Relaxed structures from a DFT study of these cases, among others:
- the reaction AlH2* + F* + H2(g) → AlH3* + HF(g) at a top Al atom (originally bonded to 5 F) on α-AlF3(11-20)
- the reaction AlH3* → Al vacancy + AlH3(g) at a top Al atom (originally bonded to 5 F) on α-AlF3(11-20)
- the reaction Al* + 3 F* → Al vacancy + AlF3(g) at a top Al atom (originally bonded to 5 F) on α-AlF3(11-20)
- the reaction Al* + 3 F* + 3 H2(g) → Al vacancy + AlH3(g) + 3 HF(g) at a top Al atom (originally bonded to 5 F) on α-AlF3(11-20)
- the vacancy left by removing a top Al atom (originally bonded to 5 F) and 3 F on α-AlF3(11-20)
- the etch reaction AlF3(s) + 3 H2(g) → AlH3(g) + 3 HF(g) of bulk AlF3 (R-3c)
- gaseous AlH3
- the reaction AlH2* + F* + SiH4(g) → AlH3* + SiH3F(g) at a top Al atom (originally bonded to 5 F) on α-AlF3(11-20)

They can include metastable forms and reference structures, such as a clean host or a free molecule. Learned potentials proposed many of the starting structures, and made any amorphous part.

A slab (Al32F93H3), relaxed in r2SCAN+rVV10 with the first 20 atoms held:
128
Lattice="11.8504 0 0 4.3882 11.694 0 0 0 30" pbc="T T F"
F 0.965 1.328 6.005
F 8.915 1.521 6.021
F 5.028 4.251 6.005
F 12.96 4.435 6.013
F 9.062 7.156 6.022
F 5.164 7.356 6.008
F 13.143 10.1 6.006
F 9.213 10.267 6
F 6.961 2.878 6.901
F 11.018 5.801 6.902
F 15.077 8.724 6.902
F 7.287 11.648 6.902
Al 1.901 1.391 7.354
Al 7.961 1.445 7.357
Al 5.964 4.315 7.354
Al 12.016 4.366 7.356
Al 10.017 7.234 7.358
Al 4.225 7.288 7.354
Al 8.283 10.21 7.353
Al 14.081 10.161 7.354
F 12.882 2.877 7.973
F 5.093 5.801 7.972
F 9.154 8.725 7.973
F 13.212 11.648 7.974
F 6.495 0.766 8.129
F 3.365 2.069 8.13
F 10.553 3.69 8.136
F 7.428 4.996 8.125
F 2.763 6.612 8.135
F 11.485 7.916 8.123
F 6.822 9.532 8.143
F 15.547 10.843 8.123
F 1.317 0.501 8.758
F 8.544 2.333 8.763
F 5.375 3.423 8.755
F 12.603 5.256 8.757
F 9.434 6.348 8.762
F 4.806 8.177 8.762
F 13.492 9.269 8.754
F 8.874 11.103 8.753
F 10.853 1.417 9.239
F 3.065 4.339 9.233
F 7.113 7.262 9.246
F 11.181 10.187 9.228
Al 3.951 2.851 9.665
Al 9.97 2.908 9.67
Al 8.008 5.775 9.664
Al 14.026 5.828 9.664
Al 6.224 8.747 9.681
Al 12.066 8.698 9.66
Al 16.131 11.623 9.662
Al 10.297 11.675 9.662
F 4.93 1.416 10.121
F 8.987 4.341 10.124
F 13.045 7.264 10.12
F 5.254 10.188 10.127
F 7.316 0.599 10.576
F 2.547 2.227 10.579
F 11.373 3.527 10.588
F 6.6 5.14 10.561
F 3.571 6.434 10.602
F 10.654 8.072 10.558
F 7.631 9.375 10.587
F 14.725 10.98 10.557
F 13.405 4.992 11.145
F 12.687 9.544 11.145
F 9.671 10.839 11.149
F 0.515 0.77 11.151
F 9.347 2.074 11.157
F 4.577 3.685 11.153
F 8.626 6.614 11.151
F 5.581 7.917 11.17
F 6.956 2.86 11.597
F 11.006 5.794 11.59
F 15.042 8.687 11.635
F 7.29 11.653 11.619
Al 14.105 10.161 12.048
Al 1.919 1.396 12.067
Al 7.943 1.438 12.062
Al 5.994 4.306 12.05
Al 12.004 4.38 12.067
Al 10.04 7.236 12.052
Al 4.182 7.26 12.102
Al 8.268 10.214 12.065
F 12.891 2.89 12.499
F 5.118 5.793 12.503
F 9.157 8.726 12.486
F 13.237 11.658 12.48
F 7.434 4.885 12.934
F 11.478 7.812 12.928
F 15.554 10.735 12.926
F 6.544 0.832 12.99
F 3.337 1.974 12.984
F 10.601 3.81 13.01
H 2.852 6.712 12.976
F 6.846 9.643 12.983
F 1.333 0.616 13.603
F 8.521 2.233 13.595
F 5.443 3.517 13.589
F 12.622 5.205 13.558
F 9.461 6.458 13.591
F 4.781 8.056 13.631
F 13.534 9.427 13.59
F 8.862 10.982 13.601
F 3.131 4.374 13.726
F 7.138 7.275 13.746
F 10.86 1.424 13.751
F 11.186 10.144 13.838
Al 7.989 5.773 14.35
Al 2.255 5.895 14.321
Al 16.098 11.615 14.35
Al 3.97 2.872 14.36
Al 9.977 2.901 14.385
Al 12.114 8.639 14.353
Al 6.251 8.749 14.376
Al 10.32 11.652 14.395
H 13.158 7.345 14.641
F 4.932 1.409 14.806
F 8.991 4.353 14.83
F 5.261 10.195 14.821
F 6.98 5.663 15.647
H 2.923 5.914 15.733
F 11.21 8.433 15.714
F 15.112 11.502 15.661
F 6.807 0.024 15.784
F 3.111 2.892 15.76
F 10.851 2.903 15.775
F 7.144 8.774 15.755

A slab (Al32F93H3), relaxed in r2SCAN+rVV10 with the first 20 atoms held:
128
Lattice="11.8504 0 0 4.3882 11.694 0 0 0 30" pbc="T T F"
F 0.965 1.328 6.005
F 8.915 1.521 6.021
F 5.028 4.251 6.005
F 12.96 4.435 6.013
F 9.062 7.156 6.022
F 5.164 7.356 6.008
F 13.143 10.1 6.006
F 9.213 10.267 6
F 6.961 2.878 6.901
F 11.018 5.801 6.902
F 15.077 8.724 6.902
F 7.287 11.648 6.902
Al 1.901 1.391 7.354
Al 7.961 1.445 7.357
Al 5.964 4.315 7.354
Al 12.016 4.366 7.356
Al 10.017 7.234 7.358
Al 4.225 7.288 7.354
Al 8.283 10.21 7.353
Al 14.081 10.161 7.354
F 12.881 2.877 7.973
F 5.093 5.801 7.972
F 9.154 8.725 7.973
F 13.211 11.648 7.974
F 6.495 0.765 8.13
F 3.369 2.073 8.114
F 10.557 3.694 8.148
F 7.428 4.994 8.126
F 2.76 6.613 8.128
F 11.483 7.914 8.132
F 6.82 9.531 8.132
F 15.543 10.842 8.127
F 1.309 0.499 8.754
F 8.548 2.333 8.764
F 5.376 3.421 8.752
F 12.603 5.256 8.759
F 9.434 6.347 8.763
F 4.809 8.178 8.759
F 13.491 9.271 8.757
F 8.875 11.102 8.753
F 10.853 1.42 9.245
F 3.065 4.343 9.221
F 7.118 7.261 9.244
F 11.181 10.185 9.237
Al 3.946 2.851 9.652
Al 9.972 2.911 9.68
Al 8.008 5.773 9.666
Al 14.031 5.83 9.661
Al 12.067 8.696 9.668
Al 6.231 8.75 9.67
Al 16.123 11.619 9.663
Al 10.297 11.677 9.663
F 4.925 1.417 10.117
F 8.986 4.341 10.13
F 13.049 7.263 10.124
F 5.253 10.187 10.121
F 2.527 2.223 10.54
F 7.314 0.603 10.578
F 11.363 3.542 10.616
F 6.599 5.143 10.562
F 3.582 6.451 10.581
F 10.661 8.064 10.576
F 7.641 9.371 10.571
F 14.72 10.981 10.574
F 0.501 0.767 11.147
F 4.566 3.694 11.136
F 13.419 4.988 11.147
F 9.346 2.073 11.165
F 8.638 6.603 11.157
F 5.596 7.923 11.16
F 12.688 9.535 11.157
F 9.672 10.842 11.151
F 6.953 2.869 11.592
F 15.049 8.699 11.642
F 7.277 11.639 11.568
F 11.045 5.815 11.659
Al 1.921 1.381 12.035
Al 5.978 4.304 12.048
Al 7.936 1.444 12.064
Al 12.035 4.377 12.095
Al 10.032 7.243 12.071
Al 4.199 7.273 12.079
Al 8.261 10.221 12.053
Al 14.094 10.158 12.07
F 12.909 2.874 12.493
F 5.116 5.801 12.487
F 9.137 8.731 12.489
F 13.214 11.653 12.496
F 3.368 1.957 12.89
F 7.417 4.876 12.943
F 6.513 0.88 12.98
F 2.822 6.637 13.014
F 11.43 7.858 12.977
F 6.836 9.648 12.965
F 15.528 10.738 12.961
F 10.637 3.827 13.065
F 1.347 0.599 13.575
F 8.528 2.234 13.594
F 5.385 3.535 13.575
H 12.658 5.072 13.565
F 9.446 6.464 13.61
F 4.787 8.066 13.614
F 13.506 9.399 13.613
F 8.833 11.017 13.586
H 3.11 4.312 13.749
F 7.127 7.271 13.731
F 10.88 1.438 13.778
F 11.156 10.206 13.806
Al 3.868 2.88 14.309
Al 5.894 0.017 14.385
Al 9.968 2.9 14.409
Al 2.145 5.719 14.395
Al 7.968 5.772 14.351
Al 12.051 8.713 14.388
Al 6.256 8.752 14.363
Al 16.118 11.626 14.364
F 4.882 1.455 14.81
F 8.97 4.353 14.834
F 13.009 7.227 14.751
F 5.275 10.197 14.824
F 2.806 2.709 15.563
F 6.81 0.104 15.746
F 6.96 5.677 15.651
F 7.17 8.774 15.729
F 15.148 11.513 15.687
F 10.792 2.894 15.829
H 2.802 5.647 15.809
F 11.198 8.667 15.791

A slab (Al32F93H3), relaxed in r2SCAN+rVV10 with the first 20 atoms held:
128
Lattice="11.8504 0 0 4.3882 11.694 0 0 0 30" pbc="T T F"
F 0.965 1.328 6.005
F 8.915 1.521 6.021
F 5.028 4.251 6.005
F 12.96 4.435 6.013
F 9.062 7.156 6.022
F 5.164 7.356 6.008
F 13.143 10.1 6.006
F 9.213 10.267 6
F 6.961 2.878 6.901
F 11.018 5.801 6.902
F 15.077 8.724 6.902
F 7.287 11.648 6.902
Al 1.901 1.391 7.354
Al 7.961 1.445 7.357
Al 5.964 4.315 7.354
Al 12.016 4.366 7.356
Al 10.017 7.234 7.358
Al 4.225 7.288 7.354
Al 8.283 10.21 7.353
Al 14.081 10.161 7.354
F 12.881 2.877 7.974
F 5.093 5.801 7.972
F 9.153 8.725 7.973
F 13.212 11.648 7.974
F 6.495 0.767 8.131
F 3.367 2.073 8.121
F 10.551 3.685 8.132
F 7.427 4.994 8.129
F 2.763 6.615 8.138
F 11.484 7.917 8.126
F 6.821 9.531 8.134
F 15.545 10.839 8.127
F 1.312 0.5 8.755
F 8.539 2.332 8.765
F 5.374 3.423 8.753
F 12.603 5.256 8.759
F 9.435 6.347 8.763
F 4.811 8.177 8.761
F 13.493 9.27 8.755
F 8.875 11.103 8.753
F 10.847 1.411 9.24
F 3.064 4.345 9.231
F 7.119 7.26 9.244
F 11.184 10.19 9.232
Al 3.948 2.853 9.659
Al 9.965 2.904 9.668
Al 8.009 5.772 9.667
Al 14.026 5.831 9.669
Al 6.233 8.75 9.672
Al 12.067 8.699 9.663
Al 16.127 11.618 9.664
Al 10.298 11.679 9.664
F 4.926 1.418 10.119
F 8.99 4.339 10.126
F 13.045 7.265 10.123
F 5.258 10.187 10.124
F 7.312 0.603 10.586
F 2.533 2.227 10.554
F 11.373 3.528 10.574
F 6.606 5.136 10.57
F 3.574 6.446 10.601
F 10.655 8.075 10.561
F 7.641 9.379 10.577
F 14.727 10.977 10.573
F 0.512 0.764 11.149
F 4.571 3.694 11.144
F 12.691 9.539 11.149
F 9.341 2.071 11.159
F 13.404 4.991 11.153
F 8.631 6.613 11.154
F 5.601 7.919 11.163
F 9.678 10.843 11.152
F 6.948 2.859 11.618
F 11.018 5.802 11.597
F 15.061 8.697 11.637
F 7.297 11.659 11.605
Al 1.919 1.397 12.05
Al 7.94 1.435 12.075
Al 5.983 4.304 12.06
Al 11.995 4.37 12.057
Al 10.042 7.241 12.055
Al 4.205 7.276 12.088
Al 8.273 10.22 12.058
Al 14.101 10.153 12.066
F 12.88 2.882 12.484
F 5.117 5.802 12.495
F 9.159 8.732 12.488
F 13.228 11.649 12.492
F 3.334 2.017 12.933
F 11.474 7.82 12.939
F 6.542 0.842 13.012
F 10.573 3.801 12.973
F 7.42 4.88 12.954
F 6.848 9.65 12.967
F 15.539 10.732 12.957
F 2.83 6.662 13.054
F 1.346 0.614 13.588
F 8.529 2.226 13.608
F 5.385 3.545 13.59
F 12.594 5.134 13.593
F 9.466 6.455 13.59
F 4.804 8.067 13.62
F 13.521 9.389 13.598
F 8.851 10.996 13.598
F 7.149 7.279 13.742
F 10.868 1.426 13.755
H 3.134 4.379 13.896
F 11.188 10.169 13.867
Al 3.888 2.894 14.362
Al 9.99 2.91 14.376
Al 7.995 5.777 14.355
Al 12.082 8.639 14.381
Al 6.271 8.759 14.368
Al 16.119 11.627 14.359
Al 10.289 11.676 14.413
Al 13.994 5.812 14.467
H 13.075 7.314 14.742
F 4.9 1.447 14.799
F 8.994 4.352 14.83
F 5.278 10.199 14.822
F 2.887 2.729 15.663
F 10.907 2.959 15.738
F 7.003 5.69 15.667
F 11.132 8.446 15.714
F 7.172 8.788 15.742
F 15.157 11.531 15.69
F 6.725 0.034 15.832
H 2.68 5.758 15.931
